Relaxed point defects in MgNi2O3 (P4/mmm)

Each is one defect in a periodic cell, named by the atoms that it adds and removes. Nearby atoms may have rearranged, and its site needn't be the most stable one. Unless it was free, the lattice is the bulk crystal's, which may come from another functional.

One Ni vacancy (Mg32Ni63O96), relaxed in r2SCAN+U:
191
Lattice="-8.376 8.376 0 -8.3748 12.5651 12.5502 20.9349 -4.1929 0.0032" pbc="T T T"
Mg 14.653 -2.098 0.003
Mg 4.183 0.001 0.008
Mg 8.374 0 0.001
Mg 12.561 -0.006 0.002
Mg -2.075 2.093 0.049
Mg 2.076 2.093 0.047
Mg 6.281 2.092 0.002
Mg 10.469 2.096 0.01
Mg -4.183 4.186 0.008
Mg 0 4.17 0.043
Mg 4.181 4.181 0.008
Mg 8.377 4.188 0.01
Mg -6.282 6.286 0.008
Mg -2.094 6.276 0.009
Mg 2.088 6.274 0.008
Mg -8.376 8.394 0.043
Ni 10.467 -0.004 2.098
O 12.563 0.003 2.096
Ni 14.659 -0.002 2.099
O 16.746 0.002 2.097
O 2.207 2.095 2.097
Ni 4.199 2.091 2.097
O 6.279 2.087 2.095
Ni 8.377 2.097 2.099
O 10.459 2.086 2.097
Ni 12.559 2.075 2.099
O 14.656 2.085 2.097
Ni -2.048 4.137 2.098
Ni 2.054 4.148 2.098
O 12.557 4.059 2.09
O 4.184 4.19 2.095
Ni 6.278 4.184 2.099
O 8.371 4.176 2.096
Ni 10.504 4.223 2.1
O 0 4.311 2.089
Ni -4.189 6.28 2.097
O -2.098 6.283 2.095
Ni -0.004 6.295 2.095
O 2.094 6.281 2.096
Ni 4.179 6.273 2.099
O 6.274 6.281 2.096
Ni 8.358 6.278 2.098
O 10.352 6.275 2.102
Ni -6.328 8.418 2.096
O -4.187 8.371 2.094
Ni -2.101 8.371 2.098
O -0.006 8.368 2.096
Mg -0.001 4.15 4.137
Mg 12.557 4.22 4.14
Ni 10.5 6.278 4.142
Ni -6.331 10.471 4.129
O 8.373 2.09 4.192
Ni 10.472 2.097 4.178
O 12.559 2.087 4.194
Ni 14.65 2.096 4.179
O -2.087 4.187 4.186
O 2.085 4.186 4.187
Mg 4.178 4.18 4.182
O 6.279 4.185 4.188
Mg 8.38 4.19 4.183
O 10.47 4.186 4.188
O -4.186 6.283 4.19
Ni -2.092 6.277 4.175
O -0.003 6.284 4.195
Ni 2.088 6.275 4.177
O 4.182 6.278 4.189
Ni 6.279 6.279 4.185
O 8.375 6.278 4.197
O -6.289 8.38 4.184
Mg -4.197 8.38 4.18
O -2.095 8.374 4.19
Mg -0.003 8.378 4.188
O 2.09 8.372 4.189
Mg 4.185 8.372 4.19
O 6.279 8.372 4.189
Mg 8.379 8.369 4.182
O -4.19 10.469 4.196
Ni -2.098 10.468 4.185
O -8.376 10.474 4.348
Ni 6.28 4.186 6.274
O 8.375 4.183 6.278
Ni 10.472 4.191 6.27
O 12.559 4.194 6.282
Ni -4.187 6.283 6.271
O -2.079 6.28 6.286
Ni 0.001 6.279 6.253
O 2.078 6.279 6.285
Ni 4.185 6.279 6.275
O 6.277 6.28 6.28
Ni 8.375 6.279 6.273
O 10.472 6.278 6.283
Ni 12.561 6.278 6.3
Ni -6.286 8.382 6.267
O -4.189 8.374 6.276
Ni -2.098 8.375 6.275
O -0.001 8.36 6.289
Ni 2.094 8.376 6.276
O 4.184 8.371 6.28
Ni 6.281 8.375 6.275
O 8.376 8.374 6.278
O -6.288 10.472 6.283
Ni -4.194 10.469 6.269
O -2.093 10.467 6.281
Ni -0.001 10.47 6.277
O 2.09 10.468 6.279
Ni 4.186 10.469 6.272
O 6.278 10.469 6.279
Ni -10.466 12.559 6.269
O -8.374 12.573 6.291
Ni -6.287 12.557 6.27
O -4.192 12.565 6.277
Ni 6.281 6.28 8.369
O 8.373 6.28 8.369
Ni 10.461 6.279 8.372
O 12.562 6.28 8.35
Mg -4.188 8.378 8.363
O -2.092 8.373 8.37
Mg -0.001 8.39 8.367
O 2.09 8.372 8.37
Mg 4.187 8.376 8.366
O 6.28 8.374 8.369
Mg 8.373 8.372 8.365
O 10.469 8.374 8.372
Ni -6.274 10.471 8.37
O -4.188 10.47 8.368
Ni -2.097 10.47 8.37
O -0.001 10.467 8.374
Ni 2.094 10.469 8.37
O 4.185 10.467 8.368
Ni 6.279 10.468 8.369
O 8.376 10.466 8.372
Mg -8.375 12.556 8.367
O -6.285 12.567 8.37
Mg -4.189 12.562 8.364
O -2.096 12.562 8.368
Mg -0.002 12.563 8.363
O 2.092 12.562 8.37
Mg 4.186 12.555 8.365
O 6.279 12.561 8.37
Ni -10.481 14.658 8.369
Ni -6.273 14.657 8.369
O -4.192 14.657 8.371
O -8.377 14.659 8.489
Ni -8.374 14.659 10.44
O 4.184 8.373 10.457
Ni 6.281 8.375 10.458
O 8.378 8.377 10.458
Ni 10.469 8.377 10.464
O -6.287 10.477 10.454
Ni -4.186 10.471 10.458
O -2.089 10.466 10.457
Ni 0 10.476 10.46
O 2.091 10.466 10.458
Ni 4.186 10.467 10.457
O 6.28 10.469 10.456
Ni 8.37 10.467 10.462
O -8.376 12.602 10.453
Ni -6.282 12.57 10.462
O -4.191 12.567 10.456
Ni -2.095 12.563 10.457
O 0 12.565 10.455
Ni 2.092 12.563 10.458
O 4.186 12.564 10.454
Ni 6.281 12.562 10.459
Ni 4.185 14.649 10.465
O -10.43 14.659 10.455
O -6.316 14.661 10.457
Ni -4.183 14.658 10.459
O -2.092 14.658 10.455
Ni 0.001 14.659 10.457
O 2.1 14.661 10.458
Ni -10.467 16.749 10.462
O -8.374 16.711 10.456
Ni -6.284 16.749 10.462
O -12.558 16.751 10.456
O -8.374 14.658 12.312
O 4.184 10.467 12.548
O 8.37 10.467 12.537
O -6.287 12.571 12.548
O -2.094 12.564 12.548
O 2.093 12.563 12.55
O 6.279 12.561 12.549
O -4.185 14.657 12.534
O 0 14.657 12.548
O 4.185 14.65 12.538
O -10.462 16.746 12.549
O -6.288 16.746 12.548
O 2.097 16.754 12.55
O -12.563 18.847 12.544
O -8.376 18.85 12.536
O -2.096 16.75 12.55
